Relaxed crystal structures

Li2Mo3Te4 (R3), relaxed in r2SCAN+rVV10:
{"group": "R3", "cell": {"a": 10.938, "c": 11.864}, "sites": [["Mo", "9b", 0.1483, 0.0127, 0.0943], ["Mo", "9b", 0.8517, 0.9868, 0.9128], ["Te", "9b", 0.2784, 0.3062, 0.1085], ["Te", "9b", 0.7227, 0.6926, 0.8984], ["Te", "3a", 0, 0, 0.2881], ["Te", "3a", 0, 0, 0.7215], ["Li", "9b", 0.1571, 0.3152, 0.334], ["Li", "3a", 0, 0, 0.5057]]}

Li2Mo3Te4 (P-1), relaxed in r2SCAN+rVV10:
{"group": "P-1", "cell": {"a": 7.419, "b": 7.365, "c": 7.484, "alpha": 90.69, "beta": 97.29, "gamma": 98.25}, "sites": [["Mo", "2i", 0.2414, 0.9576, 0.087], ["Mo", "2i", 0.0879, 0.243, 0.9533], ["Mo", "2i", 0.9681, 0.0755, 0.2373], ["Te", "2i", 0.3809, 0.1377, 0.7939], ["Te", "2i", 0.8072, 0.3689, 0.1109], ["Te", "2i", 0.1246, 0.7803, 0.3954], ["Te", "2i", 0.321, 0.2892, 0.2802], ["Li", "2i", 0.7859, 0.5626, 0.4247], ["Li", "1e", 0.5, 0.5, 0], ["Li", "1f", 0.5, 0, 0.5]]}

Li3Mo6Te8 (P1), no spin, relaxed in r2SCAN+rVV10:
{"group": "P1", "cell": {"a": 7.391, "b": 7.402, "c": 7.395, "alpha": 96.35, "beta": 97.11, "gamma": 97.41}, "sites": [["Mo", "1a", 0.24, 0.955, 0.078], ["Mo", "1a", 0.0856, 0.2333, 0.9553], ["Mo", "1a", 0.9634, 0.0762, 0.2337], ["Mo", "1a", 0.7538, 0.0255, 0.9038], ["Mo", "1a", 0.9091, 0.7474, 0.0268], ["Mo", "1a", 0.0305, 0.904, 0.7483], ["Te", "1a", 0.3795, 0.1235, 0.7964], ["Te", "1a", 0.8048, 0.3711, 0.1188], ["Te", "1a", 0.1308, 0.7934, 0.3746], ["Te", "1a", 0.3048, 0.2973, 0.2985], ["Te", "1a", 0.6146, 0.8569, 0.1875], ["Te", "1a", 0.1896, 0.6099, 0.8575], ["Te", "1a", 0.8694, 0.186, 0.6073], ["Te", "1a", 0.6817, 0.6867, 0.6893], ["Li", "1a", 0.9309, 0.5163, 0.4964], ["Li", "1a", 0.4817, 0.4841, 0.0244], ["Li", "1a", 0.4924, 0.0302, 0.4751]]}

Li2MoTe2 (R-3c), relaxed in r2SCAN+rVV10:
{"group": "R-3c", "cell": {"a": 12.207, "c": 33.883}, "sites": [["Mo", "36f", 0.1153, 0.1337, 0.0325], ["Te", "36f", 0.2854, 0.0375, 0.0327], ["Te", "12c", 0, 0, 0.1037], ["Te", "18e", 0.3577, 0, 0.25], ["Te", "6a", 0, 0, 0.25], ["Li", "36f", 0.2556, 0.1389, 0.2304], ["Li", "36f", 0.1265, 0.2393, 0.1371]]}

Na2Mo3Te4 (P-1), relaxed in r2SCAN+rVV10:
{"group": "P-1", "cell": {"a": 7.602, "b": 7.515, "c": 8.031, "alpha": 89.7, "beta": 98.31, "gamma": 98.99}, "sites": [["Mo", "2i", 0.2368, 0.9554, 0.0808], ["Mo", "2i", 0.0888, 0.2402, 0.9563], ["Mo", "2i", 0.9742, 0.0693, 0.2193], ["Te", "2i", 0.3722, 0.1317, 0.806], ["Te", "2i", 0.8237, 0.3624, 0.1075], ["Te", "2i", 0.118, 0.7816, 0.3686], ["Te", "2i", 0.3163, 0.2774, 0.2659], ["Na", "2i", 0.7522, 0.5414, 0.4235], ["Na", "1e", 0.5, 0.5, 0], ["Na", "1f", 0.5, 0, 0.5]]}

K2Mo3Te4 (Pm-3m), relaxed in r2SCAN:
{"group": "Pm-3m", "cell": {"a": 8.335}, "sites": [["Mo", "6e", 0.2227, 0, 0], ["Te", "8g", 0.2358, 0.2358, 0.2358], ["K", "3c", 0, 0.5, 0.5], ["K", "1b", 0.5, 0.5, 0.5]]}

K2MoTe2 (Cmce), relaxed in r2SCAN:
{"group": "Cmce", "cell": {"a": 23.314, "b": 13.366, "c": 13.466}, "sites": [["Mo", "8d", 0.0793, 0, 0], ["Mo", "8f", 0, 0.0674, 0.1238], ["Mo", "8f", 0, 0.875, 0.0673], ["Te", "16g", 0.092, 0.1974, 0.0529], ["Te", "16g", 0.0927, 0.9444, 0.1951], ["Te", "8f", 0, 0.1545, 0.344], ["Te", "8d", 0.27, 0, 0], ["K", "8f", 0, 0.348, 0.154], ["K", "16g", 0.1323, 0.1894, 0.3001], ["K", "8c", 0.25, 0.25, 0], ["K", "8e", 0.25, -0.0342, 0.25], ["K", "8d", 0.4109, 0, 0]]}

Li2Mo3Te4 (P-1), no spin, relaxed in r2SCAN+rVV10:
{"group": "P-1", "cell": {"a": 7.366, "b": 7.419, "c": 7.484, "alpha": 97.29, "beta": 90.69, "gamma": 98.25}, "sites": [["Li", "1a", 0, 0, 0], ["Li", "1f", 0.5, 0, 0.5], ["Li", "2i", 0.0624, 0.2859, 0.4246], ["Mo", "2i", 0.257, 0.412, 0.0467], ["Mo", "2i", 0.4245, 0.5319, 0.7627], ["Mo", "2i", 0.4576, 0.7415, 0.0871], ["Te", "2i", 0.1311, 0.6928, 0.8891], ["Te", "2i", 0.2108, 0.179, 0.7197], ["Te", "2i", 0.2803, 0.6245, 0.3954], ["Te", "2i", 0.3623, 0.1191, 0.2061]]}

MoTe2 (P-62c), relaxed in r2SCAN+rVV10:
{"group": "P-62c", "cell": {"a": 9.367, "c": 14.882}, "sites": [["Mo", "2b", 0, 0, 0.25], ["Mo", "6h", 0.429, 0.1426, 0.25], ["Mo", "6h", 0.5696, 0.8582, 0.25], ["Te", "4f", "1/3", "2/3", 0.1287], ["Te", "12i", 0.7604, 0.8104, 0.1301], ["Te", "12i", 0.9036, 0.5234, 0.1289]]}

MoTe2 (P-62c), relaxed in r2SCAN:
{"group": "P-62c", "cell": {"a": 9.424, "c": 15.596}, "sites": [["Mo", "2b", 0, 0, 0.25], ["Mo", "6h", 0.4288, 0.1428, 0.25], ["Mo", "6h", 0.5708, 0.8576, 0.25], ["Te", "4f", "1/3", "2/3", 0.135], ["Te", "12i", 0.7613, 0.8099, 0.1355], ["Te", "12i", 0.9043, 0.5236, 0.135]]}
